Relaxed structures from a DFT study of these cases:
- a 2-atom Co cluster on bare TiN(100)
- a single Co adatom on bare TiN(100)
- a 3-atom Co cluster on bare TiN(100)
- a 4-atom Co cluster on bare TiN(100)
- a 5-atom Co cluster on bare TiN(100)
- a 6-atom Co cluster on bare TiN(100)

They can include metastable forms and reference structures, such as a clean host or a free molecule. Learned potentials proposed many of the starting structures, and made any amorphous part.

A slab (CoN52Ti52, net moment 2.4 μB), relaxed in r2SCAN+rVV10 with the first 52 atoms held:
105
Lattice="10.77 0 0 0 10.77 0 0 0 24.9" pbc="T T F"
N 0 0 2
Ti 2.071 0.414 2
N 4.142 0.828 2
Ti 6.214 1.243 2
N 8.285 1.657 2
Ti 10.356 2.071 2
N 1.657 2.485 2
Ti 3.728 2.9 2
N 5.799 3.314 2
Ti 7.87 3.728 2
N 9.942 4.142 2
Ti 1.243 4.556 2
N 3.314 4.971 2
Ti 5.385 5.385 2
N 7.456 5.799 2
Ti 9.527 6.214 2
N 0.828 6.628 2
Ti 2.9 7.042 2
N 4.971 7.456 2
Ti 7.042 7.87 2
N 9.113 8.285 2
Ti 0.414 8.699 2
N 2.485 9.113 2
Ti 4.556 9.527 2
N 6.628 9.942 2
Ti 8.699 10.356 2
Ti 0 0 4.112
N 2.071 0.414 4.112
Ti 4.142 0.828 4.112
N 6.214 1.243 4.112
Ti 8.285 1.657 4.112
N 10.356 2.071 4.112
Ti 1.657 2.485 4.112
N 3.728 2.9 4.112
Ti 5.799 3.314 4.112
N 7.87 3.728 4.112
Ti 9.942 4.142 4.112
N 1.243 4.556 4.112
Ti 3.314 4.971 4.112
N 5.385 5.385 4.112
Ti 7.456 5.799 4.112
N 9.527 6.214 4.112
Ti 0.828 6.628 4.112
N 2.9 7.042 4.112
Ti 4.971 7.456 4.112
N 7.042 7.87 4.112
Ti 9.113 8.285 4.112
N 0.414 8.699 4.112
Ti 2.485 9.113 4.112
N 4.556 9.527 4.112
Ti 6.628 9.942 4.112
N 8.699 10.356 4.112
N 0 0 6.241
Ti 2.072 0.413 6.227
N 4.143 0.829 6.241
Ti 6.218 1.251 6.235
Ti 10.348 2.076 6.235
N 1.656 2.485 6.239
Ti 3.727 2.9 6.222
Ti 7.87 3.728 6.246
Ti 1.243 4.557 6.221
N 3.315 4.972 6.239
Ti 5.393 5.38 6.235
Ti 9.522 6.206 6.235
N 0.828 6.628 6.241
Ti 2.899 7.043 6.226
N 4.971 7.455 6.241
Ti 7.042 7.871 6.221
N 9.114 8.284 6.239
Ti 0.415 8.699 6.226
N 2.485 9.113 6.238
Ti 4.556 9.527 6.226
N 6.627 9.943 6.239
Ti 8.699 10.355 6.222
N 8.285 1.655 6.256
N 5.797 3.313 6.257
N 9.944 4.143 6.257
N 7.456 5.801 6.257
Ti 0.003 0.002 8.238
Ti 4.144 0.826 8.237
Ti 1.657 2.482 8.236
Ti 3.314 4.974 8.236
Ti 0.827 6.631 8.237
Ti 4.968 7.455 8.238
Ti 9.116 8.285 8.236
Ti 2.485 9.113 8.236
Ti 6.624 9.941 8.236
Ti 8.289 1.63 8.29
Ti 5.773 3.31 8.292
N 7.871 3.727 8.254
Ti 9.968 4.147 8.292
Ti 7.452 5.826 8.293
N 2.071 0.412 8.389
N 6.204 1.228 8.376
N 10.37 2.062 8.377
N 3.728 2.899 8.393
N 1.243 4.558 8.393
N 5.371 5.394 8.376
N 9.537 6.228 8.375
N 2.9 7.044 8.389
N 7.041 7.87 8.393
N 0.416 8.699 8.389
N 4.554 9.528 8.389
N 8.7 10.355 8.394
Co 7.866 3.739 10.149

A slab (CoN52Ti52, net moment 2.4 μB), relaxed in r2SCAN+rVV10 with the first 52 atoms held:
105
Lattice="10.77 0 0 0 10.77 0 0 0 24.9" pbc="T T F"
N 0 0 2
Ti 2.071 0.414 2
N 4.142 0.828 2
Ti 6.214 1.243 2
N 8.285 1.657 2
Ti 10.356 2.071 2
N 1.657 2.485 2
Ti 3.728 2.9 2
N 5.799 3.314 2
Ti 7.87 3.728 2
N 9.942 4.142 2
Ti 1.243 4.556 2
N 3.314 4.971 2
Ti 5.385 5.385 2
N 7.456 5.799 2
Ti 9.527 6.214 2
N 0.828 6.628 2
Ti 2.9 7.042 2
N 4.971 7.456 2
Ti 7.042 7.87 2
N 9.113 8.285 2
Ti 0.414 8.699 2
N 2.485 9.113 2
Ti 4.556 9.527 2
N 6.628 9.942 2
Ti 8.699 10.356 2
Ti 0 0 4.112
N 2.071 0.414 4.112
Ti 4.142 0.828 4.112
N 6.214 1.243 4.112
Ti 8.285 1.657 4.112
N 10.356 2.071 4.112
Ti 1.657 2.485 4.112
N 3.728 2.9 4.112
Ti 5.799 3.314 4.112
N 7.87 3.728 4.112
Ti 9.942 4.142 4.112
N 1.243 4.556 4.112
Ti 3.314 4.971 4.112
N 5.385 5.385 4.112
Ti 7.456 5.799 4.112
N 9.527 6.214 4.112
Ti 0.828 6.628 4.112
N 2.9 7.042 4.112
Ti 4.971 7.456 4.112
N 7.042 7.87 4.112
Ti 9.113 8.285 4.112
N 0.414 8.699 4.112
Ti 2.485 9.113 4.112
N 4.556 9.527 4.112
Ti 6.628 9.942 4.112
N 8.699 10.356 4.112
Ti 2.063 0.419 6.232
N 4.141 0.827 6.238
Ti 6.213 1.243 6.219
Ti 10.356 2.071 6.245
Ti 3.728 2.9 6.219
N 5.8 3.315 6.239
Ti 7.878 3.723 6.231
Ti 1.238 4.548 6.231
N 3.313 4.971 6.239
Ti 5.385 5.387 6.223
N 7.456 5.799 6.239
Ti 9.527 6.213 6.219
N 0.829 6.627 6.238
Ti 2.901 7.042 6.223
N 4.971 7.456 6.236
Ti 7.04 7.87 6.223
N 9.112 8.286 6.238
Ti 0.414 8.699 6.219
N 2.485 9.114 6.239
Ti 4.557 9.526 6.223
N 6.628 9.942 6.239
Ti 8.704 10.364 6.231
N 8.282 1.656 6.256
N 1.66 2.486 6.256
N 9.941 4.145 6.255
N 0.001 10.767 6.256
Ti 4.144 0.824 8.234
Ti 5.797 3.318 8.234
Ti 3.311 4.975 8.235
Ti 7.453 5.797 8.235
Ti 0.832 6.63 8.234
Ti 4.971 7.456 8.233
Ti 9.109 8.283 8.234
Ti 2.489 9.115 8.235
Ti 6.63 9.938 8.235
Ti 8.256 1.653 8.289
N 10.355 2.071 8.253
Ti 1.686 2.489 8.29
Ti 9.938 4.17 8.289
Ti 0.004 10.742 8.289
N 2.085 0.405 8.376
N 6.213 1.241 8.392
N 3.728 2.901 8.392
N 7.856 3.737 8.376
N 1.252 4.571 8.376
N 5.385 5.387 8.389
N 9.526 6.214 8.392
N 2.902 7.042 8.389
N 7.04 7.87 8.389
N 0.416 8.699 8.392
N 4.556 9.525 8.389
N 8.69 10.342 8.376
Co 10.358 2.071 10.147

A slab (CoN52Ti52, net moment 1.8 μB), relaxed in RPBE with the first 52 atoms held:
105
Lattice="10.77 0 0 0 10.77 0 0 0 24.9" pbc="T T F"
N 0 0 2
Ti 2.071 0.414 2
N 4.142 0.828 2
Ti 6.214 1.243 2
N 8.285 1.657 2
Ti 10.356 2.071 2
N 1.657 2.485 2
Ti 3.728 2.9 2
N 5.799 3.314 2
Ti 7.87 3.728 2
N 9.942 4.142 2
Ti 1.243 4.556 2
N 3.314 4.971 2
Ti 5.385 5.385 2
N 7.456 5.799 2
Ti 9.527 6.214 2
N 0.828 6.628 2
Ti 2.9 7.042 2
N 4.971 7.456 2
Ti 7.042 7.87 2
N 9.113 8.285 2
Ti 0.414 8.699 2
N 2.485 9.113 2
Ti 4.556 9.527 2
N 6.628 9.942 2
Ti 8.699 10.356 2
Ti 0 0 4.112
N 2.071 0.414 4.112
Ti 4.142 0.828 4.112
N 6.214 1.243 4.112
Ti 8.285 1.657 4.112
N 10.356 2.071 4.112
Ti 1.657 2.485 4.112
N 3.728 2.9 4.112
Ti 5.799 3.314 4.112
N 7.87 3.728 4.112
Ti 9.942 4.142 4.112
N 1.243 4.556 4.112
Ti 3.314 4.971 4.112
N 5.385 5.385 4.112
Ti 7.456 5.799 4.112
N 9.527 6.214 4.112
Ti 0.828 6.628 4.112
N 2.9 7.042 4.112
Ti 4.971 7.456 4.112
N 7.042 7.87 4.112
Ti 9.113 8.285 4.112
N 0.414 8.699 4.112
Ti 2.485 9.113 4.112
N 4.556 9.527 4.112
Ti 6.628 9.942 4.112
N 8.699 10.356 4.112
N 0 0.001 6.279
Ti 2.072 0.413 6.271
N 4.143 0.828 6.279
Ti 6.218 1.25 6.279
N 8.285 1.655 6.302
Ti 10.349 2.076 6.279
N 1.656 2.485 6.278
Ti 3.729 2.9 6.265
N 5.797 3.313 6.303
Ti 7.87 3.728 6.298
N 9.944 4.143 6.303
Ti 1.242 4.557 6.265
N 3.314 4.972 6.278
Ti 5.392 5.38 6.279
N 7.455 5.802 6.303
Ti 9.523 6.206 6.279
N 0.828 6.628 6.279
Ti 2.899 7.044 6.27
N 4.971 7.455 6.279
Ti 7.042 7.869 6.265
N 9.114 8.284 6.278
Ti 0.416 8.699 6.271
N 2.485 9.113 6.276
Ti 4.555 9.527 6.271
N 6.627 9.942 6.278
Ti 8.699 10.357 6.265
Ti 0.007 -0.001 8.304
Ti 4.141 0.822 8.304
Ti 1.661 2.48 8.302
N 7.871 3.727 8.328
Ti 3.31 4.976 8.302
Ti 0.829 6.635 8.304
Ti 4.964 7.457 8.304
Ti 9.118 8.288 8.302
Ti 2.485 9.113 8.302
Ti 6.622 9.938 8.302
Ti 8.29 1.626 8.375
Ti 5.769 3.309 8.376
Ti 9.972 4.147 8.376
Ti 7.451 5.829 8.377
N 2.071 0.412 8.479
N 6.202 1.224 8.461
N 10.374 2.059 8.461
N 3.728 2.899 8.484
N 1.243 4.557 8.484
N 5.366 5.397 8.46
N 9.54 6.232 8.46
N 2.9 7.044 8.479
N 7.041 7.871 8.484
N 0.416 8.699 8.479
N 4.554 9.528 8.479
N 8.7 10.355 8.484
Co 7.867 3.736 10.151

A slab (Co2N52Ti52, net moment 2.6 μB), relaxed in r2SCAN+rVV10 with the first 52 atoms held:
106
Lattice="10.77 0 0 0 10.77 0 0 0 24.9" pbc="T T F"
N 0 0 2
Ti 2.071 0.414 2
N 4.142 0.828 2
Ti 6.214 1.243 2
N 8.285 1.657 2
Ti 10.356 2.071 2
N 1.657 2.485 2
Ti 3.728 2.9 2
N 5.799 3.314 2
Ti 7.87 3.728 2
N 9.942 4.142 2
Ti 1.243 4.556 2
N 3.314 4.971 2
Ti 5.385 5.385 2
N 7.456 5.799 2
Ti 9.527 6.214 2
N 0.828 6.628 2
Ti 2.9 7.042 2
N 4.971 7.456 2
Ti 7.042 7.87 2
N 9.113 8.285 2
Ti 0.414 8.699 2
N 2.485 9.113 2
Ti 4.556 9.527 2
N 6.628 9.942 2
Ti 8.699 10.356 2
Ti 0 0 4.112
N 2.071 0.414 4.112
Ti 4.142 0.828 4.112
N 6.214 1.243 4.112
Ti 8.285 1.657 4.112
N 10.356 2.071 4.112
Ti 1.657 2.485 4.112
N 3.728 2.9 4.112
Ti 5.799 3.314 4.112
N 7.87 3.728 4.112
Ti 9.942 4.142 4.112
N 1.243 4.556 4.112
Ti 3.314 4.971 4.112
N 5.385 5.385 4.112
Ti 7.456 5.799 4.112
N 9.527 6.214 4.112
Ti 0.828 6.628 4.112
N 2.9 7.042 4.112
Ti 4.971 7.456 4.112
N 7.042 7.87 4.112
Ti 9.113 8.285 4.112
N 0.414 8.699 4.112
Ti 2.485 9.113 4.112
N 4.556 9.527 4.112
Ti 6.628 9.942 4.112
N 8.699 10.356 4.112
Ti 2.07 0.416 6.218
N 4.141 0.829 6.237
Ti 6.218 1.24 6.216
N 8.286 1.659 6.249
Ti 10.357 2.065 6.222
N 1.657 2.485 6.235
Ti 3.724 2.903 6.222
N 5.797 3.314 6.238
Ti 7.87 3.728 6.218
N 9.943 4.143 6.238
Ti 1.247 4.552 6.22
N 3.314 4.971 6.235
Ti 5.382 5.391 6.225
N 7.455 5.799 6.248
Ti 9.525 6.222 6.221
N 0.83 6.627 6.237
Ti 2.9 7.04 6.22
Ti 0.403 8.705 6.218
N 2.486 9.113 6.239
Ti 4.568 9.52 6.224
N 0 0.001 6.256
N 4.97 7.455 6.253
Ti 7.05 7.881 6.273
N 9.115 8.282 6.267
N 6.626 9.944 6.268
Ti 8.691 10.345 6.282
Ti 4.121 0.839 8.232
Ti 1.655 2.493 8.235
Ti 5.784 3.313 8.233
Ti 9.956 4.149 8.233
Ti 3.312 4.961 8.236
Ti 7.456 5.743 8.25
Ti 0.85 6.616 8.232
Ti 2.487 9.113 8.233
Ti 0.041 0.013 8.274
Ti 8.287 1.726 8.259
Ti 4.922 7.434 8.27
N 7.018 7.821 8.323
Ti 6.558 9.993 8.345
N 8.726 10.407 8.329
N 2.072 0.419 8.395
N 6.195 1.256 8.372
N 10.365 2.086 8.379
N 3.725 2.903 8.388
N 7.87 3.731 8.406
N 1.245 4.553 8.388
N 5.375 5.374 8.384
N 9.542 6.201 8.376
N 2.895 7.037 8.398
Ti 9.18 8.227 8.356
N 0.434 8.685 8.365
N 4.535 9.539 8.374
Co 7.24 8.268 10.102
Co 8.567 10.049 10.108

A slab (Co2N52Ti52, net moment 2.3 μB), relaxed in r2SCAN+rVV10 with the first 52 atoms held:
106
Lattice="10.77 0 0 0 10.77 0 0 0 24.9" pbc="T T F"
N 0 0 2
Ti 2.071 0.414 2
N 4.142 0.828 2
Ti 6.214 1.243 2
N 8.285 1.657 2
Ti 10.356 2.071 2
N 1.657 2.485 2
Ti 3.728 2.9 2
N 5.799 3.314 2
Ti 7.87 3.728 2
N 9.942 4.142 2
Ti 1.243 4.556 2
N 3.314 4.971 2
Ti 5.385 5.385 2
N 7.456 5.799 2
Ti 9.527 6.214 2
N 0.828 6.628 2
Ti 2.9 7.042 2
N 4.971 7.456 2
Ti 7.042 7.87 2
N 9.113 8.285 2
Ti 0.414 8.699 2
N 2.485 9.113 2
Ti 4.556 9.527 2
N 6.628 9.942 2
Ti 8.699 10.356 2
Ti 0 0 4.112
N 2.071 0.414 4.112
Ti 4.142 0.828 4.112
N 6.214 1.243 4.112
Ti 8.285 1.657 4.112
N 10.356 2.071 4.112
Ti 1.657 2.485 4.112
N 3.728 2.9 4.112
Ti 5.799 3.314 4.112
N 7.87 3.728 4.112
Ti 9.942 4.142 4.112
N 1.243 4.556 4.112
Ti 3.314 4.971 4.112
N 5.385 5.385 4.112
Ti 7.456 5.799 4.112
N 9.527 6.214 4.112
Ti 0.828 6.628 4.112
N 2.9 7.042 4.112
Ti 4.971 7.456 4.112
N 7.042 7.87 4.112
Ti 9.113 8.285 4.112
N 0.414 8.699 4.112
Ti 2.485 9.113 4.112
N 4.556 9.527 4.112
Ti 6.628 9.942 4.112
N 8.699 10.356 4.112
N 0.001 -0.001 6.238
Ti 2.072 0.412 6.219
Ti 10.345 2.077 6.219
N 1.657 2.485 6.238
Ti 3.739 2.894 6.219
Ti 1.242 4.558 6.219
N 3.313 4.971 6.238
Ti 5.391 5.378 6.22
Ti 9.529 6.209 6.221
N 0.828 6.628 6.235
Ti 2.896 7.046 6.22
N 4.97 7.455 6.239
Ti 7.042 7.87 6.217
N 9.114 8.286 6.239
Ti 0.417 8.695 6.22
N 2.485 9.113 6.235
Ti 4.555 9.532 6.221
Ti 8.693 10.363 6.22
N 4.142 0.827 6.252
Ti 6.221 1.253 6.28
N 8.288 1.655 6.269
N 5.796 3.316 6.269
Ti 7.863 3.718 6.28
N 9.942 4.143 6.252
N 7.458 5.8 6.252
N 6.626 9.94 6.252
Ti 1.657 2.485 8.231
Ti 3.291 4.982 8.232
Ti 0.829 6.637 8.233
Ti 4.957 7.451 8.233
Ti 9.127 8.29 8.233
Ti 2.485 9.103 8.233
Ti 0.022 10.759 8.232
Ti 4.092 0.807 8.266
N 6.179 1.19 8.322
N 7.905 3.78 8.322
Ti 9.992 4.164 8.266
Ti 7.461 5.857 8.265
Ti 6.623 9.884 8.265
N 2.065 0.409 8.396
Ti 8.356 1.606 8.359
N 10.376 2.06 8.367
N 3.708 2.911 8.367
Ti 5.728 3.365 8.359
N 1.249 4.562 8.396
N 5.364 5.399 8.368
N 9.539 6.226 8.381
N 2.897 7.045 8.386
N 7.042 7.87 8.405
N 0.417 8.695 8.386
N 4.545 9.514 8.381
N 8.72 10.341 8.368
Co 6.437 1.584 10.084
Co 7.646 3.385 10.084

A slab (Co2N52Ti52, net moment 2.7 μB), relaxed in RPBE with the first 52 atoms held:
106
Lattice="10.77 0 0 0 10.77 0 0 0 24.9" pbc="T T F"
N 0 0 2
Ti 2.071 0.414 2
N 4.142 0.828 2
Ti 6.214 1.243 2
N 8.285 1.657 2
Ti 10.356 2.071 2
N 1.657 2.485 2
Ti 3.728 2.9 2
N 5.799 3.314 2
Ti 7.87 3.728 2
N 9.942 4.142 2
Ti 1.243 4.556 2
N 3.314 4.971 2
Ti 5.385 5.385 2
N 7.456 5.799 2
Ti 9.527 6.214 2
N 0.828 6.628 2
Ti 2.9 7.042 2
N 4.971 7.456 2
Ti 7.042 7.87 2
N 9.113 8.285 2
Ti 0.414 8.699 2
N 2.485 9.113 2
Ti 4.556 9.527 2
N 6.628 9.942 2
Ti 8.699 10.356 2
Ti 0 0 4.112
N 2.071 0.414 4.112
Ti 4.142 0.828 4.112
N 6.214 1.243 4.112
Ti 8.285 1.657 4.112
N 10.356 2.071 4.112
Ti 1.657 2.485 4.112
N 3.728 2.9 4.112
Ti 5.799 3.314 4.112
N 7.87 3.728 4.112
Ti 9.942 4.142 4.112
N 1.243 4.556 4.112
Ti 3.314 4.971 4.112
N 5.385 5.385 4.112
Ti 7.456 5.799 4.112
N 9.527 6.214 4.112
Ti 0.828 6.628 4.112
N 2.9 7.042 4.112
Ti 4.971 7.456 4.112
N 7.042 7.87 4.112
Ti 9.113 8.285 4.112
N 0.414 8.699 4.112
Ti 2.485 9.113 4.112
N 4.556 9.527 4.112
Ti 6.628 9.942 4.112
N 8.699 10.356 4.112
N -0.001 0 6.292
Ti 2.07 0.417 6.264
N 4.141 0.83 6.275
Ti 6.218 1.238 6.263
N 8.286 1.658 6.291
Ti 10.358 2.066 6.27
N 1.657 2.485 6.273
Ti 3.724 2.904 6.266
N 5.798 3.314 6.276
Ti 7.87 3.728 6.264
N 9.943 4.143 6.276
Ti 1.247 4.552 6.265
N 3.314 4.971 6.273
Ti 5.383 5.389 6.271
N 7.455 5.799 6.291
Ti 9.524 6.219 6.263
N 0.83 6.627 6.275
Ti 2.901 7.039 6.264
N 4.972 7.456 6.291
Ti 7.05 7.881 6.326
N 9.116 8.282 6.315
Ti 0.405 8.704 6.264
N 2.486 9.113 6.276
Ti 4.566 9.522 6.265
N 6.625 9.944 6.316
Ti 8.692 10.345 6.326
Ti 0.047 0.016 8.335
Ti 4.121 0.841 8.298
Ti 8.287 1.714 8.331
Ti 1.656 2.493 8.301
Ti 5.785 3.313 8.299
Ti 9.956 4.145 8.299
Ti 3.313 4.963 8.301
Ti 7.455 5.746 8.329
Ti 0.851 6.617 8.298
Ti 4.924 7.436 8.331
Ti 2.487 9.114 8.296
N 7.014 7.826 8.404
Ti 9.179 8.231 8.432
Ti 6.559 9.99 8.432
N 8.728 10.401 8.393
N 2.077 0.418 8.487
N 6.193 1.257 8.459
N 10.365 2.082 8.475
N 3.726 2.904 8.476
N 7.871 3.727 8.495
N 1.246 4.553 8.476
N 5.375 5.375 8.475
N 9.547 6.199 8.46
N 2.895 7.038 8.487
N 0.435 8.687 8.456
N 4.537 9.539 8.456
Co 7.249 8.199 10.196
Co 8.512 10.052 10.188

A slab (Co3N52Ti52, net moment 5.3 μB), relaxed in r2SCAN+rVV10 with the first 52 atoms held:
107
Lattice="10.77 0 0 0 10.77 0 0 0 24.9" pbc="T T F"
N 0 0 2
Ti 2.071 0.414 2
N 4.142 0.828 2
Ti 6.214 1.243 2
N 8.285 1.657 2
Ti 10.356 2.071 2
N 1.657 2.485 2
Ti 3.728 2.9 2
N 5.799 3.314 2
Ti 7.87 3.728 2
N 9.942 4.142 2
Ti 1.243 4.556 2
N 3.314 4.971 2
Ti 5.385 5.385 2
N 7.456 5.799 2
Ti 9.527 6.214 2
N 0.828 6.628 2
Ti 2.9 7.042 2
N 4.971 7.456 2
Ti 7.042 7.87 2
N 9.113 8.285 2
Ti 0.414 8.699 2
N 2.485 9.113 2
Ti 4.556 9.527 2
N 6.628 9.942 2
Ti 8.699 10.356 2
Ti 0 0 4.112
N 2.071 0.414 4.112
Ti 4.142 0.828 4.112
N 6.214 1.243 4.112
Ti 8.285 1.657 4.112
N 10.356 2.071 4.112
Ti 1.657 2.485 4.112
N 3.728 2.9 4.112
Ti 5.799 3.314 4.112
N 7.87 3.728 4.112
Ti 9.942 4.142 4.112
N 1.243 4.556 4.112
Ti 3.314 4.971 4.112
N 5.385 5.385 4.112
Ti 7.456 5.799 4.112
N 9.527 6.214 4.112
Ti 0.828 6.628 4.112
N 2.9 7.042 4.112
Ti 4.971 7.456 4.112
N 7.042 7.87 4.112
Ti 9.113 8.285 4.112
N 0.414 8.699 4.112
Ti 2.485 9.113 4.112
N 4.556 9.527 4.112
Ti 6.628 9.942 4.112
N 8.699 10.356 4.112
N 10.765 -0.001 6.245
N 4.147 0.83 6.247
Ti 6.215 1.248 6.208
N 8.286 1.659 6.239
Ti 3.726 2.894 6.211
N 5.799 3.316 6.232
Ti 7.875 3.734 6.216
N 9.944 4.14 6.249
Ti 1.24 4.55 6.221
N 3.315 4.973 6.236
Ti 5.39 5.385 6.211
N 7.457 5.798 6.232
Ti 9.526 6.212 6.22
N 0.829 6.628 6.249
Ti 2.897 7.051 6.217
N 4.97 7.456 6.234
Ti 7.039 7.862 6.211
N 9.114 8.283 6.24
Ti 4.545 9.527 6.209
N 6.626 9.94 6.231
Ti 8.703 10.354 6.204
Ti 2.071 0.414 6.268
Ti 10.369 2.067 6.256
N 1.66 2.489 6.264
Ti 0.426 8.71 6.254
N 2.487 9.112 6.263
Ti 8.229 1.661 8.231
Ti 5.797 3.328 8.225
Ti 3.328 4.988 8.227
Ti 7.451 5.792 8.229
Ti 0.834 6.593 8.248
Ti 4.989 7.449 8.227
Ti 9.065 8.258 8.232
Ti 6.628 9.933 8.219
N 2.133 0.427 8.262
Ti 4.217 0.841 8.268
Ti 1.711 2.549 8.333
Ti 9.925 4.173 8.251
Ti 2.552 9.075 8.334
N 8.669 10.348 8.344
Ti 10.671 10.752 8.312
N 6.219 1.246 8.389
N 10.311 2.084 8.392
N 3.746 2.919 8.364
N 7.862 3.736 8.377
N 1.251 4.567 8.384
N 5.39 5.386 8.374
N 9.516 6.208 8.385
N 2.915 7.035 8.374
N 7.034 7.864 8.381
N 0.377 8.669 8.394
N 4.574 9.515 8.363
Co 1.985 0.395 10.079
Co 0.098 1.635 10.178
Co 0.712 9.302 10.178

A slab (Co3N52Ti52, net moment 4.9 μB), relaxed in r2SCAN+rVV10 with the first 52 atoms held:
107
Lattice="10.77 0 0 0 10.77 0 0 0 24.9" pbc="T T F"
N 0 0 2
Ti 2.071 0.414 2
N 4.142 0.828 2
Ti 6.214 1.243 2
N 8.285 1.657 2
Ti 10.356 2.071 2
N 1.657 2.485 2
Ti 3.728 2.9 2
N 5.799 3.314 2
Ti 7.87 3.728 2
N 9.942 4.142 2
Ti 1.243 4.556 2
N 3.314 4.971 2
Ti 5.385 5.385 2
N 7.456 5.799 2
Ti 9.527 6.214 2
N 0.828 6.628 2
Ti 2.9 7.042 2
N 4.971 7.456 2
Ti 7.042 7.87 2
N 9.113 8.285 2
Ti 0.414 8.699 2
N 2.485 9.113 2
Ti 4.556 9.527 2
N 6.628 9.942 2
Ti 8.699 10.356 2
Ti 0 0 4.112
N 2.071 0.414 4.112
Ti 4.142 0.828 4.112
N 6.214 1.243 4.112
Ti 8.285 1.657 4.112
N 10.356 2.071 4.112
Ti 1.657 2.485 4.112
N 3.728 2.9 4.112
Ti 5.799 3.314 4.112
N 7.87 3.728 4.112
Ti 9.942 4.142 4.112
N 1.243 4.556 4.112
Ti 3.314 4.971 4.112
N 5.385 5.385 4.112
Ti 7.456 5.799 4.112
N 9.527 6.214 4.112
Ti 0.828 6.628 4.112
N 2.9 7.042 4.112
Ti 4.971 7.456 4.112
N 7.042 7.87 4.112
Ti 9.113 8.285 4.112
N 0.414 8.699 4.112
Ti 2.485 9.113 4.112
N 4.556 9.527 4.112
Ti 6.628 9.942 4.112
N 8.699 10.356 4.112
N 0.002 0.003 6.232
Ti 2.083 0.408 6.214
N 8.284 1.66 6.242
Ti 10.357 2.078 6.219
N 1.658 2.485 6.237
Ti 3.732 2.891 6.22
Ti 7.869 3.731 6.228
N 9.941 4.144 6.235
Ti 1.241 4.557 6.218
N 3.313 4.968 6.238
Ti 5.387 5.388 6.225
Ti 9.522 6.209 6.223
N 0.827 6.626 6.235
Ti 2.903 7.051 6.216
N 9.111 8.283 6.242
Ti 0.412 8.695 6.208
N 6.632 9.942 6.244
Ti 8.699 10.359 6.205
N 4.141 0.83 6.269
Ti 6.201 1.233 6.259
N 5.798 3.314 6.25
N 7.453 5.8 6.252
N 4.969 7.452 6.269
Ti 7.027 7.874 6.26
N 2.478 9.111 6.253
Ti 4.55 9.525 6.269
Ti 10.768 0.01 8.225
Ti 8.33 1.694 8.239
Ti 1.638 2.494 8.233
Ti 9.951 4.151 8.235
Ti 3.297 4.953 8.233
Ti 0.829 6.611 8.232
Ti 9.168 8.272 8.237
N 4.498 9.515 8.25
Ti 4.078 0.861 8.34
Ti 5.793 3.344 8.252
Ti 7.473 5.771 8.255
Ti 4.919 7.397 8.34
Ti 2.406 9.098 8.301
Ti 6.743 9.963 8.306
N 8.728 10.364 8.349
N 2.054 0.427 8.366
N 6.249 1.267 8.427
N 10.364 2.077 8.394
N 3.717 2.903 8.386
N 7.879 3.734 8.396
N 1.24 4.556 8.386
N 5.378 5.378 8.394
N 9.534 6.206 8.387
N 2.884 7.02 8.368
N 7.082 7.862 8.427
N 0.407 8.695 8.4
Co 4.481 9.513 10.088
Co 5.901 0.514 10.189
Co 6.47 8.417 10.188

A slab (Co3N52Ti52, net moment 4.9 μB), relaxed in r2SCAN+rVV10 with the first 52 atoms held:
107
Lattice="10.77 0 0 0 10.77 0 0 0 24.9" pbc="T T F"
N 0 0 2
Ti 2.071 0.414 2
N 4.142 0.828 2
Ti 6.214 1.243 2
N 8.285 1.657 2
Ti 10.356 2.071 2
N 1.657 2.485 2
Ti 3.728 2.9 2
N 5.799 3.314 2
Ti 7.87 3.728 2
N 9.942 4.142 2
Ti 1.243 4.556 2
N 3.314 4.971 2
Ti 5.385 5.385 2
N 7.456 5.799 2
Ti 9.527 6.214 2
N 0.828 6.628 2
Ti 2.9 7.042 2
N 4.971 7.456 2
Ti 7.042 7.87 2
N 9.113 8.285 2
Ti 0.414 8.699 2
N 2.485 9.113 2
Ti 4.556 9.527 2
N 6.628 9.942 2
Ti 8.699 10.356 2
Ti 0 0 4.112
N 2.071 0.414 4.112
Ti 4.142 0.828 4.112
N 6.214 1.243 4.112
Ti 8.285 1.657 4.112
N 10.356 2.071 4.112
Ti 1.657 2.485 4.112
N 3.728 2.9 4.112
Ti 5.799 3.314 4.112
N 7.87 3.728 4.112
Ti 9.942 4.142 4.112
N 1.243 4.556 4.112
Ti 3.314 4.971 4.112
N 5.385 5.385 4.112
Ti 7.456 5.799 4.112
N 9.527 6.214 4.112
Ti 0.828 6.628 4.112
N 2.9 7.042 4.112
Ti 4.971 7.456 4.112
N 7.042 7.87 4.112
Ti 9.113 8.285 4.112
N 0.414 8.699 4.112
Ti 2.485 9.113 4.112
N 4.556 9.527 4.112
Ti 6.628 9.942 4.112
N 8.699 10.356 4.112
N 10.765 -0.001 6.25
Ti 6.216 1.246 6.21
N 8.286 1.659 6.242
Ti 3.724 2.892 6.215
N 5.8 3.316 6.236
Ti 7.876 3.732 6.224
Ti 1.24 4.553 6.224
N 3.315 4.973 6.239
Ti 5.387 5.385 6.221
N 7.457 5.798 6.235
Ti 9.53 6.211 6.229
Ti 2.894 7.05 6.22
N 4.97 7.456 6.237
Ti 7.04 7.864 6.221
N 9.114 8.282 6.242
Ti 4.545 9.532 6.213
N 6.625 9.939 6.234
Ti 8.701 10.354 6.206
Ti 2.074 0.416 6.274
N 4.149 0.83 6.253
Ti 10.37 2.067 6.264
N 1.659 2.489 6.27
N 9.944 4.141 6.254
N 0.829 6.628 6.252
Ti 0.427 8.708 6.263
N 2.487 9.112 6.269
Ti 8.227 1.668 8.237
Ti 5.799 3.331 8.233
Ti 3.331 4.989 8.234
Ti 7.448 5.791 8.237
Ti 4.991 7.447 8.235
Ti 9.064 8.25 8.239
Ti 6.629 9.931 8.227
N 2.131 0.427 8.258
Ti 4.22 0.842 8.291
Ti 1.712 2.546 8.348
Ti 9.923 4.172 8.26
Ti 0.834 6.596 8.257
Ti 2.554 9.079 8.347
Ti 10.662 10.75 8.32
N 6.22 1.246 8.403
N 10.311 2.08 8.408
N 3.744 2.921 8.369
N 7.863 3.735 8.389
N 1.25 4.565 8.393
N 5.388 5.385 8.387
N 9.518 6.208 8.398
N 2.913 7.036 8.385
N 7.034 7.865 8.396
N 0.375 8.673 8.409
N 4.575 9.515 8.367
N 8.672 10.348 8.351
Co 2.052 0.411 10.08
Co 0.134 1.611 10.186
Co 0.741 9.338 10.185
